Relaxed surfaces of La3AlTe6 (Cmc21)

Miller indices refer to the conventional cell with roughly a = 12.3 Å, b = 15.6 Å, c = 7.8 Å. A slab's termination, or an adsorbate's site, needn't be the most stable one. Unless it was free, the lattice is the bulk crystal's, which may come from another functional.

A (110) slab (4 Al, 12 La and 24 Te atoms), relaxed in r2SCAN:
40
Lattice="7.5045 0 0 0 9.9734 0 0 0 33.8063" pbc="T T F"
Te 6.024 7.739 7.802
Te 6.292 2.385 8.443
Te 2.462 2.665 8.721
La 4.582 4.959 8.827
La 4.276 0.203 9.364
Te 2.482 7.376 9.829
Al 7.355 7.475 10.004
La 0.425 2.546 11.102
Te 6.368 5.442 11.357
Te 6.534 9.432 11.625
Te 2.798 0.479 12.436
Te 2.588 4.46 12.909
La 4.081 7.364 12.869
Al 3.826 2.398 13.971
Te 6.432 2.601 14.141
La 0.372 9.714 14.753
Te 6.328 6.931 15.049
Te 2.593 7.665 15.665
La 1.088 4.791 15.878
Te 2.564 1.856 16.203
Te 6.316 0.187 17.604
La 4.84 7.226 17.928
Te 6.346 4.351 18.141
Te 2.576 5.085 18.758
La 4.124 2.302 19.053
Te 2.679 9.415 19.666
Al 0.073 9.618 19.835
La 0.329 4.652 20.937
Te 6.34 7.556 20.897
Te 6.55 1.564 21.37
Te 2.782 2.584 22.182
Te 2.615 6.574 22.449
La 4.177 9.47 22.705
Al 3.603 4.541 23.802
Te 6.234 4.64 23.977
La 0.523 1.84 24.442
La 0.83 7.057 24.979
Te 6.214 9.351 25.086
Te 2.539 9.631 25.363
Te 2.272 4.277 26.004

A (110) slab (4 Al, 12 La and 24 Te atoms), relaxed in r2SCAN:
40
Lattice="7.5045 0 0 0 9.9734 0 0 0 34.3399" pbc="T T F"
Te 2.769 8.169 7.846
Te 2.524 2.384 8.303
La 3.74 5.242 8.639
Al 3.768 0.242 9.271
Te 6.347 0.547 9.292
Te 6.351 5.021 10.166
La 0.42 7.923 10.151
La 0.986 2.654 11.196
Te 2.381 5.619 11.318
Te 2.575 9.813 11.613
Te 6.293 8.109 12.988
La 4.862 5.158 13.264
Te 6.328 2.296 13.507
Te 2.583 3.026 14.138
La 4.106 0.248 14.461
Te 2.655 7.326 15.057
Al 0.04 7.543 15.213
Te 6.282 5.474 16.221
La 0.364 2.616 16.322
Te 6.531 9.468 16.757
Te 2.779 0.506 17.583
La 4.116 7.357 18.018
Te 2.53 4.499 18.119
Al 3.792 2.431 19.126
Te 6.407 2.647 19.282
La 0.354 9.725 19.879
Te 6.335 6.948 20.201
Te 2.576 7.677 20.833
La 1.11 4.816 21.076
Te 2.541 1.864 21.352
Te 6.327 0.161 22.727
Te 6.133 4.354 23.022
La 4.739 7.319 23.144
La 4.172 2.05 24.189
Te 2.598 4.952 24.174
Te 2.595 9.427 25.048
Al 0.016 9.731 25.069
La 7.492 4.731 25.701
Te 6.277 7.59 26.037
Te 6.521 1.804 26.494

A (021) slab (4 Al, 12 La and 24 Te atoms), relaxed in r2SCAN with the first 13 atoms held:
40
Lattice="12.4814 0 0 -6.1443 10.8643 0 0 0 26.4339" pbc="T T F"
Te 0.91 4.383 11.235
Te 2.97 7.915 11.235
Te 11.243 0.722 11.442
Al 6.036 3.759 12.236
Te 8.176 2.511 13.226
Te -1.988 6.073 13.208
Te 0.072 9.605 13.208
La 1.216 6.571 13.559
Te 2.087 1.204 13.665
Te 6.317 8.455 13.665
Al 12.164 0.185 13.887
Te 4.295 4.775 13.918
La -2.943 8.997 14.118
Te 2.711 3.27 7.758
Te 4.825 6.894 7.758
Te -1.572 5.818 8.246
Te 0.499 9.369 8.246
La 5.787 3.905 8.432
Te 8.569 2.282 8.582
La 1.789 6.237 8.761
Al -1.565 8.193 9.067
La 1.968 1.64 10.339
La 5.878 8.344 10.339
Te -3.447 9.291 10.454
La 7.94 0.068 10.795
Te 5.093 1.829 10.789
La 10.187 3.92 10.795
Te 7.253 5.531 10.789
La 7.472 0.314 15.607
La 9.742 4.205 15.607
Te 10.715 1.03 15.89
Te 0.627 4.345 16.082
Te 2.864 8.179 16.082
La 3.655 2.627 16.241
La 5.849 6.39 16.241
Te -3.645 7.033 16.707
Te -1.579 10.575 16.707
Te 6.87 3.273 16.818
Al 2.131 6.038 17.217
Te 3.936 4.985 18.584

A (221) slab (6 Al, 18 La and 36 Te atoms), relaxed in r2SCAN with the first 20 atoms held:
60
Lattice="9.9734 0 0 2.0428 17.9043 0 0 0 27.2501" pbc="T T F"
Te 5.121 2.719 11.923
Te 1.536 7.39 11.912
Te 7.523 6.897 12.24
La 2.301 4.102 12.533
Al 4.465 12.683 12.515
Te 6.536 11.084 12.683
La 4.657 8.291 12.974
Te 8.938 15.392 13.085
Te 2.55 10.984 13.267
La 6.86 17.796 13.52
La 9.402 12.321 13.66
Al 9.594 7.391 13.769
Te 4.68 14.966 13.792
La 7.199 4.092 13.944
Te 1.856 1.241 14.053
La 11.758 16.51 14.102
Te 4.317 5.509 14.516
Te 7.699 0.989 14.583
Te 10.161 5.127 14.961
Te 9.379 9.484 15.338
Te 1.798 0.9 7.709
Te 7.102 14.156 7.799
Te 7.47 0.589 8.148
Te 6.639 4.842 8.25
Te 9.206 9.038 8.629
La 4.476 15.73 8.639
La 4.683 2.079 8.928
Al 4.691 6.244 8.993
Te 2.584 4.792 9.146
Al 9.734 0.986 9.436
Te 4.687 8.76 9.533
La 7.062 11.394 9.477
La 9.354 6.07 9.708
Te 3.98 12.711 9.882
La 9.037 15.742 9.866
La 1.76 10.207 10.185
Te 9.809 12.64 10.449
Te 6.319 17.204 10.485
Te 2.132 16.598 10.743
Te 9.475 3.116 11.073
Te 4.951 8.986 15.983
Te 11.499 13.65 15.961
Te 7.469 13.203 16.15
Al 2.248 1.224 16.679
Te 6.408 17.5 16.813
La 4.639 14.62 17.017
La 2.232 10.43 17.065
Te 6.988 3.731 17.317
Te 2.527 17.245 17.317
La 7.368 0.487 17.637
La 4.682 6.16 17.624
La 7.126 10.413 17.844
Al 9.511 13.667 17.821
Te 2.272 3.451 18.026
La 9.679 5.543 18.063
Te 2.012 7.606 18.585
Te 4.47 12.028 18.732
Te 7.281 7.428 19.018
Te 9.901 11.439 19.121
Te 9.191 15.753 19.253
